Relaxed structures: I4/mmm Bi2O2Se(101) on P21/m PbTi3O7(001)

2 cells of Bi2O2Se(101) on 2 of PbTi3O7(001), with [010] along [010]; the film is strained by +2.7% and −2.0% in the plane and +0.1% along its normal. The learned potential PET-MAD placed the film on the substrate, for up to three pairs of terminations. DFT then relaxed up to 6 Å on each side of the interface, with the rest of the substrate held and the rest of the film rigid, and the same atoms of each slab alone.

The interface (24 Bi, 80 O, 8 Pb, 12 Se and 24 Ti atoms), relaxed in r2SCAN+rVV10:
148
Lattice="3.8079 0 0 0 13.1695 0 0 0 56" pbc="T T F"
O 2.854 1.172 6.774
O 2.854 7.757 6.774
Pb 0.947 2.668 7.026
Pb 0.947 9.253 7.026
O 2.854 4.562 7.933
O 2.854 11.147 7.933
Ti 2.851 6.394 7.98
Ti 2.851 12.979 7.98
O 0.948 6.572 8.27
O 0.948 13.157 8.27
O 0.948 2.515 9.338
O 0.948 9.1 9.338
O 2.852 0.556 9.796
O 2.852 7.141 9.796
Ti 0.949 0.778 10.063
Ti 0.949 7.363 10.063
Pb 2.853 3.824 10.184
Pb 2.853 10.409 10.184
O 0.948 5.472 10.786
O 0.948 12.057 10.786
O 0.949 1.133 11.958
O 0.949 7.718 11.958
Ti 0.952 5.727 12.579
Ti 0.952 12.312 12.579
O 0.952 3.81 12.867
O 0.952 10.395 12.867
O 2.856 5.806 12.982
O 2.856 12.39 12.982
Ti 0.952 2.176 13.547
Ti 0.952 8.76 13.547
O 2.856 1.917 14.008
O 2.856 8.502 14.008
O 0.952 0.093 14.457
O 0.952 6.678 14.457
Ti 2.856 6.419 14.918
Ti 2.856 13.004 14.918
O 0.952 2.789 15.483
O 0.952 9.374 15.483
O 2.856 4.785 15.598
O 2.856 11.37 15.598
Ti 2.856 2.868 15.887
Ti 2.856 9.453 15.887
O 2.856 0.895 16.511
O 2.856 7.479 16.511
O 2.856 3.151 17.685
O 2.856 9.736 17.685
Pb 0.952 4.875 17.935
Pb 0.952 11.46 17.935
Ti 2.856 1.275 18.466
Ti 2.856 7.86 18.466
O 0.952 1.482 18.754
O 0.952 8.067 18.754
O 2.856 6.071 18.955
O 2.856 12.656 18.955
O 0.952 4.048 20.123
O 0.952 10.633 20.123
O 2.856 2.053 20.325
O 2.856 8.638 20.325
Ti 0.952 2.26 20.612
Ti 0.952 8.844 20.612
Pb 2.856 5.244 21.143
Pb 2.856 11.829 21.143
O 0.952 0.384 21.393
O 0.952 6.968 21.393
O 0.89 2.646 22.573
O 1.018 9.23 22.573
Ti 0.926 0.663 23.176
Ti 0.982 7.248 23.176
O 0.93 5.332 23.513
O 0.979 11.917 23.512
O 2.824 0.714 23.553
O 2.891 7.299 23.554
Ti 0.848 3.708 24.188
Ti 1.061 10.293 24.188
O 2.737 3.455 24.643
O 2.98 10.041 24.642
O 0.904 1.564 25.031
O 1.005 8.148 25.032
Ti 2.85 1.281 25.466
Ti 2.866 7.865 25.468
O 0.771 4.213 26.18
O 1.138 10.798 26.178
O 2.794 6.274 26.272
O 2.924 12.86 26.27
Ti 2.556 4.116 26.672
Ti 3.16 10.701 26.67
O 2.634 2.31 27.029
O 3.082 8.897 27.029
Bi 1.943 0.057 28.4
O 2.384 4.801 28.43
Bi 3.78 6.634 28.404
O 3.336 11.388 28.428
Se 3.675 1.607 29.861
Se 2.049 8.191 29.86
O 0.163 5.444 30.446
O 1.752 12.031 30.444
Bi 2.126 4.264 30.726
Bi 3.597 10.851 30.716
Bi 1.817 0.565 32.123
Bi 0.1 7.154 32.124
O 2 5.813 32.415
O 3.722 12.397 32.413
Se 3.775 2.865 33.322
Se 1.944 9.446 33.325
O 0.005 6.438 34.281
O 1.909 13.023 34.281
Bi 1.911 5.206 34.679
Bi 0.008 11.791 34.679
Bi 1.912 1.674 35.738
Bi 0.008 8.259 35.738
O 0.006 0.426 36.136
O 1.91 7.011 36.136
Se 0.002 4.024 37.059
Se 1.906 10.609 37.059
O 1.909 1.061 37.986
O 0.005 7.646 37.986
Bi 1.911 6.414 38.384
Bi 0.008 12.999 38.384
Bi 1.912 2.882 39.443
Bi 0.008 9.467 39.443
O 0.006 1.634 39.841
O 1.91 8.219 39.841
Se 0.002 5.232 40.764
Se 1.906 11.817 40.764
O 1.909 2.269 41.691
O 0.005 8.854 41.691
Bi 0.008 1.037 42.089
Bi 1.911 7.622 42.089
Bi 1.912 4.09 43.148
Bi 0.008 10.675 43.148
O 0.006 2.842 43.546
O 1.91 9.427 43.546
Se 0.002 6.44 44.469
Se 1.906 13.025 44.469
O 1.914 3.442 45.395
O 0.01 10.027 45.395
Bi 0.017 2.111 45.691
Bi 1.921 8.696 45.691
Bi 1.909 5.121 47.043
Bi 0.005 11.706 47.043
O 0.006 3.901 47.268
O 1.91 10.486 47.268
Se 1.917 1.09 48.129
Se 0.013 7.675 48.129
O 1.908 4.307 49.083
O 0.004 10.892 49.083
Bi 3.803 3.03 49.259
Bi 1.899 9.615 49.259

The strained slab of I4/mmm Bi2O2Se(101) alone (24 Bi, 24 O and 12 Se atoms), relaxed in r2SCAN+rVV10:
60
Lattice="3.8079 0 0 0 13.1695 0 0 0 34.56" pbc="T T F"
Bi 0.006 6.222 6.912
Bi 1.911 12.807 6.912
O 1.91 4.945 7.104
O 0.005 11.53 7.104
Se 0.005 1.549 8.015
Se 1.909 8.134 8.015
O 0.006 5.35 8.907
O 1.912 11.934 8.907
Bi 1.91 4.165 9.136
Bi 0.008 10.75 9.136
Bi 1.914 0.575 10.506
Bi 0.01 7.16 10.506
O 1.91 5.813 10.788
O 0.006 12.398 10.788
Se 0.005 2.76 11.748
Se 1.909 9.345 11.748
O 0.007 6.427 12.647
O 1.911 13.012 12.647
Bi 1.913 5.196 13.045
Bi 0.009 11.78 13.045
Bi 1.914 1.664 14.104
Bi 0.01 8.248 14.104
O 0.008 0.415 14.502
O 1.912 7 14.502
Se 0.004 4.014 15.425
Se 1.908 10.598 15.425
O 1.911 1.05 16.352
O 0.007 7.635 16.352
Bi 1.913 6.404 16.75
Bi 0.009 12.988 16.75
Bi 1.914 2.872 17.809
Bi 0.01 9.456 17.809
O 0.008 1.623 18.207
O 1.912 8.208 18.207
Se 0.004 5.221 19.13
Se 1.908 11.806 19.13
O 1.911 2.258 20.057
O 0.007 8.843 20.057
Bi 0.009 1.027 20.454
Bi 1.913 7.612 20.454
Bi 1.914 4.08 21.514
Bi 0.01 10.664 21.514
O 0.008 2.831 21.912
O 1.912 9.416 21.912
Se 0.004 6.429 22.835
Se 1.908 13.014 22.835
O 1.916 3.432 23.761
O 0.012 10.016 23.761
Bi 0.019 2.1 24.057
Bi 1.923 8.685 24.057
Bi 1.911 5.11 25.409
Bi 0.007 11.695 25.409
O 0.007 3.891 25.634
O 1.911 10.476 25.634
Se 1.919 1.079 26.495
Se 0.015 7.664 26.495
O 1.91 4.296 27.448
O 0.006 10.881 27.448
Bi 3.805 3.02 27.625
Bi 1.901 9.604 27.625

The interface (24 Bi, 80 O, 8 Pb, 12 Se and 24 Ti atoms), relaxed in r2SCAN+rVV10:
148
Lattice="3.8079 0 0 0 13.1695 0 0 0 57.6" pbc="T T F"
O 0.955 0.889 7.199
O 0.955 7.474 7.199
O 0.955 3.872 7.678
O 0.955 10.457 7.678
Ti 0.956 5.826 7.926
Ti 0.956 12.411 7.926
O 2.858 5.766 8.219
O 2.858 12.35 8.219
Ti 0.956 2.302 8.476
Ti 0.956 8.887 8.476
O 2.858 1.983 9.058
O 2.858 8.568 9.058
O 0.954 6.561 9.685
O 0.954 13.146 9.685
Ti 2.859 6.417 10.095
Ti 2.859 13.002 10.095
O 0.954 2.863 10.476
O 0.954 9.448 10.476
O 2.86 4.82 10.807
O 2.86 11.405 10.807
Ti 2.854 2.895 10.941
Ti 2.854 9.48 10.941
O 2.855 0.94 11.605
O 2.855 7.525 11.605
O 2.856 3.151 12.765
O 2.856 9.736 12.765
Pb 0.952 4.875 13.015
Pb 0.952 11.46 13.015
Ti 2.856 1.275 13.546
Ti 2.856 7.86 13.546
O 0.952 1.482 13.834
O 0.952 8.067 13.834
O 2.856 6.071 14.035
O 2.856 12.656 14.035
O 0.952 4.048 15.203
O 0.952 10.633 15.203
O 2.856 2.053 15.405
O 2.856 8.638 15.405
Ti 0.952 2.26 15.692
Ti 0.952 8.844 15.692
Pb 2.856 5.244 16.223
Pb 2.856 11.829 16.223
O 0.952 0.384 16.473
O 0.952 6.968 16.473
O 0.952 2.64 17.647
O 0.952 9.225 17.647
Ti 0.952 0.667 18.271
Ti 0.952 7.252 18.271
O 0.952 5.335 18.56
O 0.952 11.92 18.56
O 2.856 0.746 18.675
O 2.856 7.33 18.675
Ti 0.952 3.701 19.24
Ti 0.952 10.285 19.24
O 2.856 3.442 19.701
O 2.856 10.027 19.701
O 0.952 1.618 20.15
O 0.952 8.203 20.15
Ti 2.856 1.359 20.611
Ti 2.856 7.944 20.611
O 0.952 4.314 21.176
O 0.952 10.899 21.176
O 2.856 6.31 21.291
O 2.856 12.895 21.291
Ti 2.856 4.393 21.58
Ti 2.856 10.977 21.58
O 2.855 2.394 22.165
O 2.856 8.997 22.209
O 2.858 4.643 23.37
O 2.853 11.262 23.36
Pb 0.969 13.066 23.49
Pb 0.948 6.399 23.687
Ti 2.854 9.389 24.149
Ti 2.861 2.662 24.155
O 0.954 2.846 24.397
O 0.951 9.611 24.435
O 2.86 0.887 24.509
O 2.855 7.632 24.758
O 2.858 3.473 25.927
O 0.952 5.641 25.892
O 2.855 10.213 25.973
Ti 0.958 3.841 26.168
Ti 0.953 10.064 26.398
Pb 2.851 6.873 27.02
O 0.952 8.509 27.291
O 0.948 11.383 27.644
O 0.941 3.519 27.892
Pb 2.986 12.783 28.333
Bi 3.247 2.978 29.48
O 0.772 1.208 29.702
Bi 0.937 9.262 29.688
O 2.827 8.027 29.849
Se 2.812 11.446 30.784
Se 0.891 4.772 30.922
O 2.809 1.944 31.648
O 0.919 8.478 31.751
Bi 0.909 0.737 31.856
Bi 2.851 7.287 32.041
Bi 2.823 3.644 33.212
Bi 0.914 10.324 33.341
O 0.906 2.388 33.587
O 2.824 9.018 33.586
Se 0.897 6.06 34.524
Se 2.824 12.465 34.532
O 2.816 3.017 35.44
O 0.912 9.601 35.44
Bi 0.915 1.785 35.837
Bi 2.819 8.37 35.837
Bi 2.819 4.838 36.896
Bi 0.915 11.422 36.896
O 0.913 3.589 37.294
O 2.817 10.174 37.294
Se 2.813 0.603 38.217
Se 0.909 7.188 38.217
O 2.816 4.224 39.145
O 0.912 10.809 39.145
Bi 0.915 2.993 39.542
Bi 2.819 9.578 39.542
Bi 2.819 6.046 40.601
Bi 0.915 12.63 40.601
O 0.913 4.797 40.999
O 2.817 11.382 40.999
Se 2.813 1.811 41.922
Se 0.909 8.396 41.922
O 2.816 5.432 42.85
O 0.912 12.017 42.85
Bi 0.915 4.201 43.247
Bi 2.819 10.785 43.247
Bi 0.915 0.669 44.306
Bi 2.819 7.254 44.306
O 0.913 6.005 44.704
O 2.817 12.59 44.704
Se 2.813 3.019 45.627
Se 0.909 9.603 45.627
O 0.918 0.021 46.553
O 2.822 6.606 46.553
Bi 0.924 5.274 46.849
Bi 2.828 11.859 46.849
Bi 0.913 1.7 48.202
Bi 2.817 8.284 48.202
O 2.817 0.48 48.426
O 0.913 7.065 48.426
Se 2.824 4.253 49.287
Se 0.92 10.838 49.287
O 0.911 0.885 50.241
O 2.815 7.47 50.241
Bi 0.902 6.194 50.417
Bi 2.806 12.778 50.417
